Relaxed structures from a DFT study of the aqueous cleavage of the Si-Ge bond of SiH2(GeH3)-GeH3 (a cluster model of SiGe) by F⁻; 3 further explicit waters

They can include metastable forms and fragments. Learned potentials proposed many of the starting structures.

The reactants' complex (1 F, 2 Ge, 14 H, 3 O and 1 Si atoms, charge -1, singlet), relaxed in B3LYP-D4 in a continuum of water:
21
pbc="F F F"
Ge 1.044 -1.698 -1.643
Si -0.219 -1.837 0.381
Ge 0.93 -0.802 2.201
F -1.191 2.134 -0.31
O -1.868 0.803 -2.429
O 1.369 2.38 -0.632
O -2.081 1.551 2.044
H 0.362 -2.49 -2.78
H 2.458 -2.279 -1.434
H 1.193 -0.236 -2.113
H -1.556 -1.219 0.191
H -0.426 -3.275 0.709
H 0.113 -0.912 3.507
H 1.197 0.689 1.924
H 2.288 -1.5 2.428
H -1.041 0.42 -2.755
H -1.604 1.307 -1.608
H 1.662 1.505 -0.925
H 0.384 2.28 -0.499
H -1.714 1.769 1.14
H -1.301 1.411 2.601

The products' complex (1 F, 2 Ge, 14 H, 3 O and 1 Si atoms, charge -1, singlet), relaxed in B3LYP-D4 in a continuum of water:
21
pbc="F F F"
Ge -0.999 0.919 1.106
Si -0.86 0.105 -1.155
Ge 2.746 -1.02 0.479
F -0.515 1.847 -1.694
O -1.271 -1.593 -0.715
O -3.619 -1.816 0.61
O 1.966 2.711 -1.153
H -2.455 1.333 1.465
H -0.133 2.166 1.42
H -0.621 -0.149 2.166
H -2.068 0.163 -2.02
H 0.474 -0.252 -1.713
H 3.267 -1.001 -0.968
H 3.877 -1.458 1.427
H 2.268 0.388 0.874
H -0.585 -2.028 -0.186
H 2.292 2.072 -0.502
H -3.639 -1.039 1.188
H 1.573 -2.009 0.593
H -2.75 -1.742 0.131
H 1.051 2.403 -1.353

An intermediate (1 F, 2 Ge, 14 H, 3 O and 1 Si atoms, charge -1, singlet), relaxed in B3LYP-D4 in a continuum of water:
21
pbc="F F F"
Ge 1.17 -1.029 -0.291
Si 0.702 1.314 -0.164
Ge 3.053 1.974 -0.725
F -1.152 0.91 0.28
O -2.612 -0.565 -1.408
O -3.343 -2.177 0.808
O -1.614 -0.618 2.429
H -0.031 -1.981 -0.076
H 1.783 -1.378 -1.67
H 2.241 -1.412 0.76
H 0.145 2.022 -1.347
H 0.745 2.004 1.153
H 3.302 3.521 -0.744
H 3.587 1.529 -2.127
H 4.176 1.466 0.241
H -2.048 0.008 -0.835
H -1.983 -1.044 -1.97
H -2.769 -1.718 1.459
H -3.153 -1.696 -0.027
H -1.407 -0.023 1.669
H -0.792 -1.106 2.587

An intermediate (1 F, 2 Ge, 14 H, 3 O and 1 Si atoms, charge -1, singlet), relaxed in B3LYP-D4 in a continuum of water:
21
pbc="F F F"
Ge 1.432 -1.147 0.976
Si -0.514 -1.697 -0.29
Ge -1.94 0.483 2.213
F 0.117 -2.369 -1.694
O -1.129 2.475 -0.443
O 1.331 1.743 -1.429
O 1.415 -0.31 -3.288
H 1.515 -2.035 2.234
H 2.708 -1.378 0.137
H 1.409 0.327 1.424
H -1.307 -0.58 -0.841
H -1.334 -2.815 0.228
H -1.368 -0.875 1.517
H -1.187 0.171 3.592
H -3.304 -0.232 2.658
H -1.398 1.99 0.38
H -1.141 3.411 -0.188
H 0.452 1.985 -1.047
H 1.884 1.534 -0.661
H 1.355 0.402 -2.608
H 1.005 -1.084 -2.868

An intermediate (1 F, 2 Ge, 14 H, 3 O and 1 Si atoms, charge -1, singlet), relaxed in B3LYP-D4 in a continuum of water:
21
pbc="F F F"
Ge -1.381 -1.569 0.63
Si 0.449 -1.283 2.144
Ge 1.808 -0.135 -2.111
F 0.259 -2.704 3.055
O -0.677 2.233 -1.767
O 0.845 0.623 1.077
O -1.255 2.345 0.897
H -0.92 -1.513 -0.841
H -2.101 -2.921 0.847
H -2.438 -0.457 0.815
H 1.816 -1.549 1.653
H 0.287 -0.324 3.257
H 2.377 -1.493 -1.494
H 3.151 0.254 -2.884
H 1.109 -0.833 -3.366
H -1.363 1.832 -2.324
H 0.062 1.571 -1.772
H 1.078 0.519 0.118
H 0.087 1.266 1.085
H -2.033 1.792 1.069
H -1.161 2.347 -0.089

A reactant or product on its own (2 Ge, 8 H and 1 Si atoms, singlet), relaxed in B3LYP-D4 in a continuum of water:
11
pbc="F F F"
Ge -1.961 -0.333 0.19
Si 0.163 0.576 0.803
Ge 1.845 -0.081 -0.761
H -2.37 0.162 -1.212
H -1.897 -1.874 0.157
H -3.062 0.081 1.189
H 0.534 0.108 2.167
H 0.075 2.062 0.844
H 1.973 -1.617 -0.805
H 3.225 0.506 -0.394
H 1.476 0.41 -2.177

A reactant or product on its own (1 F, 1 Ge, 5 H and 1 Si atoms, singlet), relaxed in B3LYP-D4 in a continuum of water:
8
pbc="F F F"
F -0.662 1.178 1.84
Si -0.801 -0.129 0.857
Ge 0.796 0.071 -0.906
H -0.567 -1.313 1.717
H -2.202 -0.131 0.372
H 0.481 1.301 -1.776
H 2.213 0.217 -0.321
H 0.741 -1.195 -1.783
